Relaxed structures from a DFT study of the gas-phase reaction CH3CH2OH + Si(OCH3)(OSiH3)3 → Si(OH)(OSiH3)3 + CH3CH2OCH3; second reactant: a molecular model of a methoxy group, surface modeled: silica

They can include metastable forms and fragments. Learned potentials proposed many of the starting structures.

A free molecule (3 C, 8 H and 1 O atoms, singlet), relaxed in ωB97X-D3(BJ):
12
pbc="F F F"
C -1.048 -1.358 0.57
H -0.866 -2.122 -0.202
H -2.056 -0.946 0.414
H -1.017 -1.845 1.557
C -0.005 -0.26 0.488
H -0.179 0.504 1.273
H 1.011 -0.672 0.657
O -0.073 0.342 -0.791
C 0.869 1.376 -0.951
H 0.709 2.19 -0.216
H 1.906 1.005 -0.836
H 0.749 1.786 -1.964

The products' complex (3 C, 18 H, 5 O and 4 Si atoms, singlet), relaxed in ωB97X-D3(BJ):
30
pbc="F F F"
C -2.422 -1.021 0.118
H -1.78 -1.172 -0.762
H -3.342 -1.609 -0.02
H -1.896 -1.41 1.003
C -2.767 0.444 0.295
H -3.438 0.594 1.162
H -3.282 0.841 -0.6
O -1.566 1.183 0.502
H 0 0.465 0.971
C -1.784 2.572 0.669
H -0.806 3.042 0.839
H -2.244 3.009 -0.236
H -2.44 2.769 1.536
O 0.903 0.094 0.98
Si 1.338 -0.754 -0.34
O 2.951 -0.623 -0.466
Si 4.028 0.45 0.158
H 5.33 0.224 -0.517
H 3.578 1.843 -0.098
H 4.188 0.245 1.619
O 0.946 -2.324 -0.219
Si 1.007 -3.438 0.982
H 2.228 -3.252 1.809
H -0.191 -3.312 1.854
H 1.019 -4.786 0.365
O 0.602 -0.2 -1.677
Si 0.079 1.209 -2.322
H 0.688 1.372 -3.665
H 0.468 2.364 -1.473
H -1.399 1.179 -2.469

The reactants' complex (3 C, 18 H, 5 O and 4 Si atoms, singlet), relaxed in ωB97X-D3(BJ):
30
pbc="F F F"
C 2.468 0.387 -2.827
H 2.946 0.829 -3.716
H 2.385 -0.7 -2.997
H 3.125 0.549 -1.959
C 1.101 1.009 -2.591
H 1.192 2.093 -2.421
H 0.449 0.869 -3.473
O 0.463 0.494 -1.427
H 0.33 -0.463 -1.497
C 0.211 -2.722 0.551
H 0.492 -3.443 -0.231
H 1.13 -2.331 1.02
H -0.385 -3.246 1.317
O -0.542 -1.678 -0.053
Si -1.189 -0.481 0.864
O -0.034 0.438 1.537
Si 1.422 1.151 1.278
H 2.393 0.19 0.699
H 1.919 1.556 2.62
H 1.316 2.364 0.435
O -2.014 -1.152 2.091
Si -1.966 -0.949 3.721
H -2.188 0.474 4.083
H -0.65 -1.39 4.254
H -3.038 -1.787 4.311
O -2.19 0.368 -0.062
Si -2.24 1.605 -1.141
H -2.063 1.115 -2.53
H -1.245 2.656 -0.825
H -3.6 2.195 -1.031
